Relaxed surfaces of Ba2LaYPd4 (P2/c)

Miller indices refer to the conventional cell with roughly a = 6.1 Å, b = 11.8 Å, c = 6.1 Å, beta = 96.3°. A slab's termination, or an adsorbate's site, needn't be the most stable one. Unless it was free, the lattice is the bulk crystal's, which may come from another functional.

A (010) slab (4 Ba, 2 La, 8 Pd and 2 Y atoms), relaxed in r2SCAN:
16
Lattice="6.1295 0 0 0.6226 6.1036 0 0 0 24.6361" pbc="T T F"
Ba 1.536 0.007 7.856
Ba 4.905 3.044 7.856
Pd 4.553 0.027 8.988
Pd 1.888 3.024 8.988
Pd 0.156 1.526 10.602
Pd 3.532 4.578 10.661
Y 3.22 1.526 11.122
La 0.467 4.578 11.122
La 0.156 1.526 13.514
Y 3.532 4.578 13.514
Pd 3.22 1.526 13.975
Pd 0.467 4.578 14.034
Pd 4.864 3.079 15.648
Pd 2.199 6.076 15.648
Ba 1.847 3.059 16.78
Ba 5.216 6.096 16.78

A (012) slab (16 Ba, 8 La, 32 Pd and 8 Y atoms), relaxed in r2SCAN:
64
Lattice="6.1295 0 0 0.6226 24.4821 0 0 0 25.9904" pbc="T T F"
Ba 4.686 21.153 7.787
Ba 1.32 9.069 7.859
Pd 4.394 8.401 8.304
Pd 1.69 20.447 8.277
Pd 5.713 3.046 8.421
La 6.03 15.827 8.393
Pd 3.016 15.315 8.489
Ba 0.857 -0.002 8.596
Y 2.54 3.544 8.643
Ba 4.229 12.247 8.649
Pd 3.88 1.06 9.089
La 5.633 5.818 9.096
Pd 1.185 13.293 9.142
Pd 6.037 18.488 9.198
Pd 2.625 6.255 9.258
Y 2.924 18.005 9.256
Pd 4.271 19.905 10.924
Pd 0.89 7.652 10.988
Pd 5.577 14.486 11.006
Pd 2.23 2.238 11.114
Ba 1.22 20.854 11.202
La 5.308 2.65 11.258
Ba 3.935 8.626 11.253
Y 2.552 14.912 11.257
Ba 0.861 11.366 11.67
Ba 4.267 23.572 11.679
Y 2.238 5.095 11.947
Pd 3.904 12.358 11.921
Pd 0.628 0.08 11.978
Pd 5.305 5.604 12.027
La 5.649 17.327 11.954
Pd 2.596 17.775 12.082
Pd 2.288 13.622 13.908
Pd 5.086 1.311 13.963
Y 2.023 1.82 14.044
Pd 3.634 6.835 14.012
La 5.365 14.07 14.037
Pd 0.981 19.039 14.069
Ba 0.617 7.825 14.311
Ba 4.023 20.031 14.32
La 5.083 4.265 14.732
Y 2.332 16.485 14.733
Ba 0.949 22.772 14.737
Ba 3.664 10.543 14.788
Pd 2.032 4.677 14.877
Pd 5.437 16.911 14.984
Pd 3.994 23.745 15.003
Pd 0.613 11.492 15.066
Pd 1.637 0.66 16.733
Y 1.96 13.392 16.734
Pd 4.977 12.909 16.793
Pd 3.699 18.104 16.848
La 4.759 1.097 16.894
Pd 0.382 5.856 16.902
Y 1.722 3.371 17.348
Ba 0.656 19.151 17.341
Ba 3.405 6.917 17.394
Pd 1.869 16.082 17.501
Pd 4.679 3.869 17.57
La 4.984 15.57 17.598
Pd 3.194 10.95 17.713
Pd 6.62 22.996 17.686
Ba 3.565 22.328 18.131
Ba 6.328 10.245 18.203

A (100) slab (8 Ba, 4 La, 16 Pd and 4 Y atoms), relaxed in r2SCAN with the first 16 atoms held:
32
Lattice="6.1353 0 0 0 11.8545 0 0 0 26.4726" pbc="T T F"
Pd 4.29 4.283 10.949
Y 1.223 4.727 10.949
Y 4.29 7.127 10.949
Pd 1.223 7.571 10.949
Pd 2.573 2.526 12.426
Pd 5.64 9.328 12.426
Ba 5.669 1.509 12.475
Ba 2.602 10.345 12.475
Pd 0.912 4.226 13.998
La 3.98 4.723 13.998
La 0.912 7.131 13.998
Pd 3.98 7.628 13.998
Ba 2.29 1.509 15.521
Ba 5.357 10.345 15.521
Pd 5.386 2.526 15.57
Pd 2.319 9.328 15.57
La 4.753 4.722 8.064
La 1.685 7.133 8.064
Pd 1.686 4.314 8.173
Pd 4.753 7.541 8.173
Ba 2.835 1.497 9.238
Ba 5.903 10.357 9.238
Pd 5.965 2.535 9.465
Pd 2.897 9.319 9.465
Pd 3.637 4.288 16.94
Y 0.624 4.76 16.886
Y 3.692 7.095 16.886
Pd 0.57 7.566 16.94
Pd 1.811 2.56 18.266
Pd 4.879 9.294 18.266
Ba 4.918 1.787 18.772
Ba 1.85 10.067 18.772

A (120) slab (12 Ba, 6 La, 24 Pd and 6 Y atoms), relaxed in r2SCAN with the first 24 atoms held:
48
Lattice="6.1353 0 0 -1.244 17.0078 0 0 0 30.6366" pbc="T T F"
Ba 5.357 4.413 12.15
Pd 2.319 3.739 12.914
Pd 3.98 1.427 13.037
Y -0.021 14.226 12.992
Pd 3.047 13.917 13.31
La 0.912 1.08 13.393
Pd 4.764 11.633 13.541
Ba 1.668 10.889 14.236
Ba 1.98 6.601 14.277
Pd 5.018 5.857 14.972
La 2.736 16.41 15.12
Pd 0.601 3.574 15.203
Y 3.669 3.264 15.521
Pd -0.332 16.064 15.476
Pd 1.329 13.751 15.6
Ba 4.736 8.785 16.4
Ba 4.425 13.078 16.363
Y 0.601 1.591 17.242
Pd 1.697 8.112 17.164
Pd 3.358 5.799 17.287
Pd 3.669 1.282 17.561
La 0.29 5.453 17.644
Pd 4.142 16.006 17.791
Ba 1.046 15.262 18.486
Ba 5.821 0.001 7.833
Pd 1.596 16.353 8.77
Pd 3.48 14.292 9.037
La 0.349 13.818 9.258
Ba 2.554 2.307 9.962
Pd 5.607 1.475 10.719
La 3.4 12.209 10.977
Pd -0.097 16.232 10.952
Pd 0.353 11.857 11.279
Y 3.01 15.978 11.322
Pd 2.071 9.612 11.522
Ba 5.101 8.811 11.77
Ba 1.297 10.789 19.032
Pd 4.289 9.955 19.15
La 3.397 3.693 19.341
Pd -0.058 7.819 19.409
Pd 0.342 3.381 19.738
Y 3.052 7.422 19.65
Pd 1.986 1.137 19.863
Ba 5.108 0.368 20.703
Y 0.001 5.846 21.288
Pd 2.959 5.466 21.628
Pd 4.833 3.427 21.975
Ba 1.791 2.749 22.835

A (120) slab (20 Ba, 10 La, 40 Pd and 10 Y atoms), relaxed in r2SCAN with the first 24 atoms held:
80
Lattice="6.1353 0 0 -1.244 17.0078 0 0 0 39.1371" pbc="T T F"
Ba 4.736 8.785 16.4
Y 0.601 1.591 17.242
Pd 1.697 8.112 17.164
Pd 3.358 5.799 17.287
Pd 3.669 1.282 17.561
La 0.29 5.453 17.644
Pd 4.142 16.006 17.791
Ba 1.358 10.974 18.527
Ba 1.046 15.262 18.486
Pd 4.396 10.23 19.223
La 3.358 3.775 19.37
Pd -0.021 7.946 19.453
Pd 0.29 3.428 19.727
Pd 1.951 1.116 19.85
Y 3.047 7.637 19.771
Ba 5.047 0.442 20.613
Ba 4.114 13.158 20.651
Pd 1.075 12.484 21.414
Y -0.021 5.964 21.493
Pd 2.736 10.172 21.537
Pd 3.047 5.654 21.811
La -0.332 9.826 21.894
Pd 4.764 3.371 22.041
Ba 1.668 2.627 22.737
Ba 4.552 16.845 7.9
Pd 1.568 16.216 8.863
Pd 3.468 14.179 9.188
La 0.336 13.686 9.396
Ba 2.536 2.192 9.966
Pd 5.592 1.377 10.734
Pd -0.137 16.124 11.037
La 3.379 12.156 11.177
Y 2.967 15.911 11.432
Pd 0.34 11.784 11.465
Pd 2.093 9.533 11.689
Ba 5.148 8.754 11.772
Ba 5.364 4.335 12.09
Pd 2.298 3.614 12.97
Pd 4 1.425 13.071
Y -0.079 14.186 13.145
La 0.912 1.041 13.418
Pd 3.004 13.877 13.5
Pd 4.732 11.492 13.696
Ba 2.049 6.627 14.122
Ba 1.639 10.81 14.393
Pd 5.043 5.859 14.924
Pd 0.578 3.571 15.196
La 2.734 16.419 15.188
Y 3.677 3.29 15.532
Pd -0.319 16.053 15.532
Pd 1.303 13.715 15.744
Ba 4.41 13.04 16.466
Ba 0.741 15.403 22.655
Pd 3.776 14.667 23.314
La 2.736 8.128 23.609
Pd -0.677 12.33 23.632
Pd -0.324 7.804 23.993
Y 2.42 12.013 23.955
Pd 1.302 5.519 24.125
Ba 4.785 0.632 24.745
Ba 4.352 4.784 25.03
Pd 1.733 0.032 25.501
Pd 2.134 14.594 25.576
Y -0.637 10.378 25.72
La -0.905 14.236 25.934
Pd 2.395 10.042 26.032
Pd 4.136 7.886 26.25
Ba 1.019 7.087 27.061
Pd 4.259 1.794 27.464
Ba 1.243 2.587 27.571
La 2.181 12.518 27.725
Pd 4.838 16.643 27.679
Y 1.828 16.236 27.925
Pd -0.875 12.236 28.13
Pd 0.749 9.988 28.364
Ba 3.872 9.243 29.199
Y 4.914 14.725 29.603
Pd 1.736 14.351 29.962
Pd 3.612 12.329 30.367
Ba 0.567 11.68 31.259

A (021) slab (12 Ba, 6 La, 24 Pd and 6 Y atoms), relaxed in r2SCAN with the first 24 atoms held:
48
Lattice="6.1295 0 0 1.2451 17.0161 0 0 0 30.6427" pbc="T T F"
Ba 4.91 11.499 12.152
Pd 1.888 12.184 12.905
La 5.663 1.684 12.996
Pd 3.532 14.527 13.079
Pd 2.598 1.991 13.312
La 6.596 14.833 13.395
Pd 4.241 4.333 13.486
Ba 1.22 5.018 14.238
Ba 1.531 9.31 14.278
Pd 4.553 10.042 14.984
Y 3.532 16.508 15.119
Pd 6.285 12.298 15.164
Y 3.22 12.647 15.523
Pd 6.596 16.857 15.478
Pd 0.954 2.096 15.658
Ba 3.976 2.828 16.365
Ba 4.287 7.12 16.404
Pd 1.266 7.805 17.157
La 6.285 14.321 17.248
Pd 2.909 10.148 17.331
La 5.974 10.455 17.647
Pd 3.22 14.628 17.564
Pd 4.864 16.971 17.738
Ba 0.597 0.639 18.49
Ba 5.377 15.951 7.85
Pd 2.398 16.632 8.761
Pd 3.056 1.645 9.084
La 6.053 2.19 9.207
Ba 2.092 13.641 9.954
Pd 5.137 14.434 10.728
Pd 6.803 16.695 10.892
Y 2.945 3.635 11.03
Pd 6.035 4.071 11.227
Y 3.786 16.938 11.333
Pd 1.673 6.187 11.473
Ba 4.647 7.034 11.623
Ba 0.859 5.104 19.02
Pd 3.834 5.951 19.17
Y 2.966 12.216 19.31
Pd 5.602 8.068 19.415
Y 2.562 8.504 19.613
Pd 6.079 12.46 19.75
Pd 1.616 14.72 19.914
Ba 4.66 15.514 20.689
La 5.583 9.948 21.435
Pd 2.451 10.493 21.558
Pd 4.354 12.522 21.882
Ba 1.375 13.203 22.793

A (021) slab (20 Ba, 10 La, 40 Pd and 10 Y atoms), relaxed in r2SCAN with the first 24 atoms held:
80
Lattice="6.1295 0 0 1.2451 17.0161 0 0 0 39.1471" pbc="T T F"
Ba 4.287 7.12 16.404
Pd 1.266 7.805 17.157
La 6.285 14.321 17.248
Pd 2.909 10.148 17.331
La 5.974 10.455 17.647
Pd 3.22 14.628 17.564
Pd 4.864 16.971 17.738
Ba 0.597 0.639 18.49
Ba 0.909 4.932 18.53
Pd 3.93 5.664 19.237
Pd 5.663 7.919 19.416
Y 2.909 12.129 19.371
Pd 5.974 12.478 19.731
Y 2.598 8.268 19.776
Pd 1.577 14.733 19.91
Ba 4.598 15.465 20.617
Ba 3.665 2.742 20.657
Pd 0.643 3.427 21.409
La 5.663 9.943 21.5
Pd 2.287 5.769 21.583
Pd 2.598 10.249 21.816
La 5.351 6.076 21.899
Pd 4.241 12.592 21.99
Ba 1.22 13.277 22.743
Ba 5.366 16.13 7.928
Pd 2.388 16.787 8.869
Pd 3.096 1.741 9.291
La 6.087 2.34 9.351
Ba 2.076 13.763 9.957
Pd 5.117 14.531 10.751
Pd 6.757 16.817 10.974
Y 2.951 3.675 11.272
Pd 6.054 4.153 11.431
Y 3.744 16.995 11.472
Pd 1.726 6.265 11.65
Ba 4.717 7.091 11.586
Ba 4.912 11.572 12.089
Pd 1.867 12.316 12.954
La 5.612 1.727 13.146
Pd 3.547 14.522 13.13
La 6.588 14.881 13.413
Pd 2.574 2.003 13.556
Pd 4.258 4.521 13.649
Ba 1.604 9.276 14.106
Ba 1.191 5.114 14.388
Pd 4.572 10.063 14.961
Pd 6.269 12.302 15.153
Y 3.52 16.492 15.202
Y 3.221 12.618 15.54
Pd 6.616 16.87 15.53
Pd 0.931 2.145 15.815
Ba 3.968 2.875 16.47
Ba 0.294 0.506 22.677
Pd 3.331 1.236 23.332
Pd 5.02 3.527 23.617
Y 2.286 7.779 23.607
Y 1.987 3.905 23.945
Pd 5.368 8.095 23.994
Pd 0.935 10.334 24.186
Ba 4.316 15.283 24.759
Ba 3.903 11.121 25.041
Pd 1.249 15.876 25.498
Pd 1.688 1.378 25.591
La 5.048 5.516 25.735
La 4.779 1.654 26.001
Pd 1.96 5.875 26.017
Pd 3.639 8.082 26.193
Ba 6.725 8.825 27.058
Pd 3.781 14.132 27.497
Ba 6.92 13.307 27.561
Y 1.763 3.403 27.675
Pd 5.583 16.244 27.716
Y 2.556 16.722 27.875
Pd 4.879 3.58 28.173
Pd 6.519 5.866 28.396
Ba 3.431 6.635 29.19
La 4.304 1.041 29.796
Pd 1.166 1.64 29.856
Pd 3.119 3.61 30.278
Ba 6.27 4.267 31.219

A (011) slab (8 Ba, 4 La, 16 Pd and 4 Y atoms), relaxed in r2SCAN with the first 16 atoms held:
32
Lattice="6.1295 0 0 0.6226 13.3336 0 0 0 25.4451" pbc="T T F"
Pd 5.663 1.662 10.587
Ba 1.531 11.882 10.7
Y 2.598 2.107 10.817
Pd 4.553 12.801 11.136
Pd 4.241 6.912 11.537
La 5.663 4.245 11.917
Ba 1.22 7.801 12.031
Pd 2.598 4.636 12.119
Pd 2.287 0.316 13.327
Ba 4.287 10.484 13.414
La 5.351 0.707 13.528
Pd 1.266 11.373 13.909
Pd 0.954 5.484 14.309
Y 2.287 2.844 14.629
Ba 3.976 6.403 14.745
Pd 5.351 3.289 14.858
Ba 4.208 0.085 7.875
Pd 3.079 3.048 8.159
La 6.06 3.574 8.168
Pd 1.201 1.029 8.507
Ba 4.657 8.957 8.933
Pd 1.675 8.095 9.062
Y 2.944 5.531 9.42
Pd 6.041 5.991 9.494
Pd 5.595 12.294 15.951
Y 2.563 12.754 16.025
Pd 3.832 10.19 16.384
Ba 0.85 9.328 16.512
Pd 3.684 3.922 16.938
La 4.954 1.378 17.277
Pd 1.805 1.903 17.287
Ba 0.676 4.866 17.57

A (10-1) slab (12 Ba, 6 La, 24 Pd and 6 Y atoms), relaxed in r2SCAN:
48
Lattice="8.2208 0 0 0 11.8545 0 0 0 27.199" pbc="T T F"
Ba 5.135 1.904 7.718
Ba 1.03 2 7.69
Pd 1.066 9.139 7.929
Pd 5.115 9.176 7.943
La 7.159 7.181 7.998
Pd 3.195 4.426 8.32
Pd 7.087 4.389 8.261
Y 3.124 7.189 8.289
Ba 7.207 10.459 10.047
Pd 3.123 2.332 10.134
Pd 7.156 2.328 10.131
Ba 3.079 10.486 10.057
Pd 5.2 7.626 10.288
Pd 0.983 7.665 10.262
La 1.005 4.733 10.359
Y 5.165 4.731 10.392
Ba 1.023 1.438 12.402
Ba 5.146 1.422 12.41
Pd 3.083 4.162 12.482
Pd 7.197 4.221 12.509
La 3.096 7.228 12.479
Y 7.198 7.196 12.488
Pd 0.977 9.433 12.461
Pd 5.205 9.441 12.455
Pd 3.024 2.413 14.744
Pd 7.252 2.422 14.738
La 5.134 4.627 14.72
Y 1.031 4.658 14.711
Pd 1.032 7.633 14.69
Pd 5.146 7.692 14.716
Ba 3.083 10.432 14.789
Ba 7.206 10.417 14.797
Y 3.064 7.124 16.807
La 7.224 7.121 16.84
Pd 3.029 4.229 16.911
Pd 7.247 4.189 16.937
Ba 5.15 1.368 17.142
Pd 1.073 9.527 17.068
Pd 5.106 9.522 17.065
Ba 1.023 1.395 17.152
Y 5.105 4.666 18.91
Pd 5.035 7.428 18.879
Pd 1.142 7.466 18.938
La 1.071 4.674 19.201
Pd 3.114 2.678 19.256
Pd 7.163 2.715 19.27
Ba 7.199 9.854 19.509
Ba 3.094 9.951 19.481

A (110) slab (8 Ba, 4 La, 16 Pd and 4 Y atoms), relaxed in r2SCAN with the first 16 atoms held:
32
Lattice="6.1353 0 0 -0.622 13.3309 0 0 0 25.4639" pbc="T T F"
Pd 0.601 10.917 10.637
Ba 2.602 0.751 10.725
Y 3.669 10.522 10.84
Pd 5.018 13.155 11.147
Pd 5.386 5.755 11.632
Y 0.601 8.388 11.938
Ba 2.29 4.828 12.053
Pd 3.669 7.993 12.141
Pd 3.358 12.362 13.323
Ba 5.357 2.144 13.434
La 0.29 11.92 13.55
Pd 2.319 1.262 13.943
Pd 1.951 7.106 14.258
La 3.358 9.779 14.651
Ba 5.047 6.224 14.767
Pd 0.29 9.337 14.879
Ba 5.269 12.542 7.884
Pd 4.146 9.609 8.163
La 1.003 9.1 8.254
Pd 2.262 11.634 8.55
Ba 5.748 3.57 9.055
Pd 2.71 4.404 9.099
La 4.048 7.04 9.372
Pd 1.004 6.636 9.572
Pd 0.54 0.328 15.96
Y 3.036 13.219 16.087
Pd 4.9 2.452 16.398
Ba 1.907 3.288 16.561
Pd 4.789 8.732 17.043
Y -0.023 11.212 17.138
Pd 2.914 10.752 17.364
Ba 1.72 7.798 17.646

A (100) slab (12 Ba, 6 La, 24 Pd and 6 Y atoms), relaxed in r2SCAN:
48
Lattice="6.1353 0 0 0 11.8545 0 0 0 34.0937" pbc="T T F"
La 5.646 5.601 8.532
Ba 2.963 2.341 8.865
Ba 5.906 9.84 9.051
Pd 2.665 5.748 9.172
Pd 3.012 8.478 9.288
Pd 6.083 2.991 9.425
Pd 0.902 7.349 10.719
Pd 4.306 4.319 11.112
Y 1.255 4.634 11.425
Y 4.148 7.114 11.353
Ba 2.584 10.404 12.097
Ba 5.67 1.393 12.269
Pd 5.684 9.412 12.281
Pd 2.633 2.316 12.366
La 4.04 4.611 14.129
La 0.905 7.239 14.067
Pd 3.984 7.711 14.12
Pd 0.987 4.149 14.201
Ba 5.337 10.434 15.434
Ba 2.304 1.406 15.48
Pd 2.283 9.448 15.531
Pd 5.4 2.396 15.601
Y 3.651 7.162 17.023
Pd 0.587 7.635 17.019
Pd 3.682 4.219 17.075
Y 0.619 4.692 17.07
Pd 5.005 9.458 18.493
Pd 1.986 2.406 18.563
Ba 1.966 10.449 18.614
Ba 5.068 1.42 18.66
Pd 3.283 7.706 19.892
Pd 0.285 4.144 19.974
La 3.365 4.615 20.027
La 0.23 7.243 19.965
Pd 1.637 9.538 21.728
Pd 4.72 2.443 21.813
Ba 4.735 10.462 21.824
Ba 1.685 1.451 21.996
Y 0.122 4.741 22.74
Y 3.015 7.221 22.668
Pd 6.099 7.536 22.981
Pd 3.367 4.505 23.374
Pd 4.322 8.864 24.669
Pd 1.257 3.376 24.806
Pd 1.605 6.107 24.922
Ba 4.499 2.014 25.043
Ba 1.307 9.513 25.229
La 4.758 6.254 25.561

A (121) slab (16 Ba, 8 La, 32 Pd and 8 Y atoms), relaxed in r2SCAN with the first 24 atoms held:
64
Lattice="9.1019 0 0 0.0078 14.426 0 0 0 28.994" pbc="T T F"
Pd 1.135 11.504 12.716
Pd 5.686 11.458 12.683
Ba 3.406 4.403 12.792
Ba 7.958 4.401 12.794
Ba 1.134 8.053 12.825
Ba 5.683 8.054 12.823
Pd 3.404 0.951 12.901
Pd 7.955 0.998 12.933
Pd 1.14 2.364 13.947
Pd 5.669 2.426 13.857
Y 1.135 13.842 14.336
La 5.686 13.845 14.339
La 3.408 10.695 14.655
Y 7.959 10.698 14.658
Pd 7.947 7.749 15.047
Pd 3.417 7.687 15.137
Pd 1.131 9.115 16.061
Pd 5.682 9.162 16.093
Ba 3.403 2.059 16.171
Ba 7.953 2.06 16.169
Ba 1.128 5.712 16.2
Ba 5.681 5.711 16.202
Pd 7.959 13.035 16.278
Pd 3.408 13.082 16.311
La 3.454 0.853 8.157
Y 7.9 0.84 8.315
Pd 7.947 12.488 8.49
Pd 3.413 12.48 8.558
Ba 7.954 6.024 8.893
Ba 3.414 6.14 8.969
Ba 1.132 10.401 9.24
Ba 5.682 10.384 9.264
Pd 1.13 13.852 9.285
Pd 5.678 13.841 9.36
Pd 3.459 3.099 9.808
Pd 7.892 3.077 9.88
Pd 5.67 4.738 10.578
Pd 1.141 4.805 10.562
La 1.145 1.739 11.052
Y 5.657 1.7 11.066
Y 3.395 12.994 11.326
La 7.978 12.981 11.332
Pd 3.393 10.15 11.633
Pd 7.974 10.091 11.74
Pd 1.112 0.023 17.254
Pd 5.701 14.39 17.361
Y 5.7 11.545 17.668
La 1.116 11.558 17.662
Y 3.429 8.413 17.928
La 7.941 8.374 17.942
Pd 7.946 5.309 18.432
Pd 3.416 5.376 18.416
Pd 1.194 7.036 19.114
Pd 5.627 7.014 19.186
Pd 3.416 10.698 19.634
Pd 7.964 10.688 19.709
Ba 3.412 14.156 19.73
Ba 7.962 14.138 19.754
Ba 5.673 3.973 20.025
Ba 1.133 4.09 20.101
Pd 5.682 12.06 20.436
Pd 1.147 12.051 20.504
Y 1.187 9.274 20.679
La 5.632 9.26 20.837

A (111) slab (12 Ba, 6 La, 24 Pd and 6 Y atoms), relaxed in r2SCAN with the first 16 atoms held:
48
Lattice="9.1019 0 0 -4.5471 12.5469 0 0 0 26.5001" pbc="T T F"
Ba -1.144 7.417 11.786
Ba 3.406 7.418 11.784
Y 3.404 1.436 11.886
La 7.955 1.433 11.885
Pd 3.404 4.124 12.818
Pd -1.147 4.177 12.836
Pd -1.155 11.249 13.055
Pd 3.417 11.213 13.158
Pd 5.669 5.802 13.342
Pd 1.14 5.766 13.445
Pd 1.127 0.344 13.682
Pd 5.678 0.29 13.664
Y 1.127 3.031 14.614
La 5.678 3.035 14.615
Ba -3.421 9.596 14.716
Ba 1.128 9.597 14.714
Ba -1.153 7.805 7.526
Ba 3.428 8.071 7.59
La 3.458 2.8 8.239
Y 7.895 2.801 8.394
Pd 7.941 0.153 9.243
Pd 3.461 5.41 9.246
Pd 3.402 0.201 9.307
Pd -1.216 5.377 9.352
Pd 5.669 7.21 9.52
Pd 1.149 7.261 9.479
Pd 1.119 1.706 9.711
Pd 5.673 1.708 9.785
Ba -3.408 10.883 10.56
Ba 1.113 10.869 10.574
La 1.151 4.406 10.817
Y 5.648 4.373 10.846
La 3.38 0.061 15.683
Y 7.985 0.094 15.654
Ba -1.129 6.145 15.926
Ba 3.392 6.132 15.94
Pd 7.961 2.759 16.715
Pd 3.413 2.761 16.789
Pd -1.165 9.753 17.021
Pd 3.418 9.805 16.98
Pd 1.2 11.637 17.148
Pd 1.13 4.266 17.193
Pd 5.692 4.315 17.257
Pd -3.476 11.604 17.254
Y 5.738 1.666 18.106
La 1.074 1.667 18.261
Ba 5.658 8.944 18.91
Ba 1.137 9.21 18.975
